Relaxed surfaces of Ba2MnWO6 (Fm-3m)

Miller indices refer to the conventional cell with roughly a = 8.3 Å. A slab's termination, or an adsorbate's site, needn't be the most stable one. Unless it was free, the lattice is the bulk crystal's, which may come from another functional.

A (100) slab with H added as an adsorbate (8 Ba, 1 H, 4 Mn, 24 O and 4 W atoms, net moment 1 μB), relaxed in r2SCAN+U with the first 16 atoms held:
41
Lattice="5.8143 0 0 0 11.6287 0 0 0 24.0227" pbc="T T F"
O 2.904 2.909 6.758
O 2.904 8.721 6.764
Ba 5.808 2.909 6.959
Ba 5.809 8.72 6.964
W 2.902 2.909 8.577
W 2.902 8.723 8.582
O 1.478 1.57 8.675
O 4.327 1.57 8.676
O 1.477 4.248 8.675
O 4.327 4.248 8.676
O 1.477 7.383 8.682
O 4.327 7.383 8.681
O 1.478 10.061 8.678
O 4.327 10.061 8.68
Mn 5.81 0.002 8.914
Mn 5.809 5.814 8.916
Ba 2.877 0.006 10.612
O 2.899 2.887 10.587
O 2.898 8.74 10.594
Ba 2.909 5.805 10.675
Ba 0.014 2.945 10.825
Ba 5.807 8.641 10.83
O 0.022 5.828 10.905
O 0.024 0.053 10.965
Mn 3.018 2.97 12.657
Mn 2.866 8.666 12.651
O 4.297 1.231 12.811
O 4.463 4.447 12.807
O 1.464 4.521 12.813
O 4.376 7.114 12.804
O 1.392 7.201 12.827
O 1.48 10.493 12.818
O 4.411 10.149 12.858
W 5.653 11.482 12.943
O 1.28 1.613 13.013
W 0.018 5.826 12.953
H 0.807 2.232 13.59
O 5.785 0.029 14.744
Ba 2.929 5.756 14.68
Ba 2.776 0.104 14.761
O 0.007 5.817 14.759

A (100) slab with H added as an adsorbate (8 Ba, 1 H, 4 Mn, 24 O and 4 W atoms, net moment 1 μB), relaxed in r2SCAN+U with the first 16 atoms held:
41
Lattice="5.8143 0 0 0 11.6287 0 0 0 24.0227" pbc="T T F"
O 2.904 2.909 6.758
O 2.904 8.721 6.764
Ba 5.808 2.909 6.959
Ba 5.809 8.72 6.964
W 2.902 2.909 8.577
W 2.902 8.723 8.582
O 1.478 1.57 8.675
O 4.327 1.57 8.676
O 1.477 4.248 8.675
O 4.327 4.248 8.676
O 1.477 7.383 8.682
O 4.327 7.383 8.681
O 1.478 10.061 8.678
O 4.327 10.061 8.68
Mn 5.81 0.002 8.914
Mn 5.809 5.814 8.916
Ba 2.881 0.006 10.646
O 2.893 2.903 10.587
Ba 2.904 5.811 10.645
O 2.907 8.729 10.586
Ba 5.812 2.879 10.835
Ba 5.804 8.709 10.844
O 0.034 0.048 10.942
O 0.021 5.816 10.933
Mn 3.006 2.93 12.623
Mn 2.823 8.717 12.617
O 4.438 4.452 12.848
O 4.367 7.123 12.819
O 1.54 10.406 12.838
O 4.218 1.256 12.888
O 1.461 4.519 12.861
W 0.006 5.822 12.943
O 1.393 7.196 12.853
O 1.273 1.627 13.041
O 4.382 10.135 12.952
W 5.651 11.439 12.978
H 0.706 2.17 13.607
Ba 2.923 5.839 14.575
Ba 2.742 0.02 14.717
O 0.102 0.009 14.847
O 5.8 5.827 14.762

A (100) slab with H added as an adsorbate (8 Ba, 1 H, 4 Mn, 24 O and 4 W atoms, net moment 1 μB), relaxed in r2SCAN+U with the first 16 atoms held:
41
Lattice="5.8143 0 0 0 11.6287 0 0 0 24.0227" pbc="T T F"
O 2.904 2.909 6.758
O 2.904 8.721 6.764
Ba 5.808 2.909 6.959
Ba 5.809 8.72 6.964
W 2.902 2.909 8.577
W 2.902 8.723 8.582
O 1.478 1.57 8.675
O 4.327 1.57 8.676
O 1.477 4.248 8.675
O 4.327 4.248 8.676
O 1.477 7.383 8.682
O 4.327 7.383 8.681
O 1.478 10.061 8.678
O 4.327 10.061 8.68
Mn 5.81 0.002 8.914
Mn 5.809 5.814 8.916
O 2.896 2.889 10.593
O 2.899 8.74 10.587
Ba 2.878 11.625 10.609
Ba 2.908 5.815 10.673
Ba 0.015 2.94 10.831
Ba 5.808 8.638 10.839
O 0.027 5.797 10.907
O 0.006 0.1 10.961
Mn 3.008 2.974 12.641
Mn 2.866 8.663 12.665
O 4.467 4.441 12.838
O 1.476 4.522 12.845
O 4.388 7.115 12.773
O 1.398 7.194 12.799
O 4.391 10.167 12.821
O 1.455 10.488 12.768
O 4.301 1.249 12.852
W 5.641 11.492 12.939
W 0.02 5.814 12.953
O 1.303 1.612 13.065
H 0.796 2.23 13.61
Ba 2.929 5.936 14.68
O 5.791 11.603 14.743
O 0.008 5.849 14.758
Ba 2.757 11.517 14.76

A (100) slab with H added as an adsorbate (8 Ba, 1 H, 4 Mn, 24 O and 4 W atoms, net moment 1 μB), relaxed in r2SCAN+U with the first 16 atoms held:
41
Lattice="5.8143 0 0 0 11.6287 0 0 0 24.0227" pbc="T T F"
O 2.904 2.909 6.758
O 2.904 8.721 6.764
Ba 5.808 2.909 6.959
Ba 5.809 8.72 6.964
W 2.902 2.909 8.577
W 2.902 8.723 8.582
O 1.478 1.57 8.675
O 4.327 1.57 8.676
O 1.477 4.248 8.675
O 4.327 4.248 8.676
O 1.477 7.383 8.682
O 4.327 7.383 8.681
O 1.478 10.061 8.678
O 4.327 10.061 8.68
Mn 5.81 0.002 8.914
Mn 5.809 5.814 8.916
Ba 2.905 0.004 10.648
O 2.919 2.913 10.586
Ba 2.905 5.811 10.633
O 2.88 8.716 10.594
O 0.009 0.005 10.935
Ba 0.023 2.893 10.889
O 5.799 5.836 10.911
Ba 5.787 8.739 10.892
Mn 2.919 2.921 12.622
Mn 2.904 8.716 12.627
O 1.433 1.337 12.844
O 1.524 4.486 12.848
O 1.434 10.29 12.845
O 4.402 10.298 12.84
W 0.007 0.003 12.948
O 4.401 1.341 12.851
O 4.467 4.438 12.929
W 5.805 5.818 12.857
O 4.249 7.152 12.863
O 1.284 7.19 13.021
Ba 2.915 5.835 14.577
Ba 2.912 11.622 14.56
O 0.012 0.005 14.767
O 0 5.627 15.013
H 0.059 4.669 15.108

A (100) slab with H added as an adsorbate (8 Ba, 1 H, 4 Mn, 24 O and 4 W atoms, net moment 1 μB), relaxed in r2SCAN+U with the first 16 atoms held:
41
Lattice="5.8143 0 0 0 11.6287 0 0 0 24.0227" pbc="T T F"
O 2.904 2.909 6.758
O 2.904 8.721 6.764
Ba 5.808 2.909 6.959
Ba 5.809 8.72 6.964
W 2.902 2.909 8.577
W 2.902 8.723 8.582
O 1.478 1.57 8.675
O 4.327 1.57 8.676
O 1.477 4.248 8.675
O 4.327 4.248 8.676
O 1.477 7.383 8.682
O 4.327 7.383 8.681
O 1.478 10.061 8.678
O 4.327 10.061 8.68
Mn 5.81 0.002 8.914
Mn 5.809 5.814 8.916
O 2.893 2.912 10.577
Ba 2.908 5.821 10.637
O 2.901 8.7 10.574
Ba 2.887 11.609 10.653
Ba 0.003 2.921 10.814
O 0.038 5.794 10.937
Ba 5.803 8.702 10.898
O 0.019 0.113 10.974
Mn 3.001 2.947 12.605
Mn 2.859 8.718 12.603
O 4.399 7.09 12.83
O 4.335 10.138 12.816
O 1.481 10.324 12.784
O 4.12 1.235 12.859
O 4.474 4.424 12.866
O 1.483 4.481 12.87
O 1.436 7.155 12.851
W 0.032 5.81 12.953
W 5.669 11.53 12.95
O 1.259 1.642 13.063
H 0.727 2.268 13.573
Ba 2.943 5.815 14.572
Ba 2.799 11.537 14.577
O 0.031 5.812 14.773
O 5.803 11.613 14.758

A (100) slab (8 Ba, 4 Mn, 24 O and 4 W atoms), relaxed in r2SCAN+U with the first 16 atoms held:
40
Lattice="5.8143 0 0 0 11.6287 0 0 0 24.0227" pbc="T T F"
O 2.904 2.909 6.758
O 2.904 8.721 6.764
Ba 5.808 2.909 6.959
Ba 5.809 8.72 6.964
W 2.902 2.909 8.577
W 2.902 8.723 8.582
O 1.478 1.57 8.675
O 4.327 1.57 8.676
O 1.477 4.248 8.675
O 4.327 4.248 8.676
O 1.477 7.383 8.682
O 4.327 7.383 8.681
O 1.478 10.061 8.678
O 4.327 10.061 8.68
Mn 5.81 0.002 8.914
Mn 5.809 5.814 8.916
Ba 2.904 0.002 10.641
O 2.9 2.911 10.584
Ba 2.904 5.815 10.64
O 2.901 8.725 10.589
O 5.808 -0.001 10.935
Ba 5.809 2.91 10.881
O 5.811 5.811 10.936
Ba 5.81 8.724 10.883
Mn 2.904 2.911 12.606
Mn 2.904 8.724 12.609
O 1.416 1.341 12.844
O 4.382 1.341 12.841
O 1.42 4.476 12.848
O 4.385 4.476 12.843
O 1.419 7.155 12.846
O 4.385 7.154 12.844
O 1.417 10.291 12.846
O 4.381 10.292 12.846
W 5.81 0.002 12.943
W 5.812 5.816 12.943
Ba 2.906 0.004 14.56
Ba 2.907 5.814 14.561
O 5.804 0.004 14.761
O 5.805 5.814 14.762
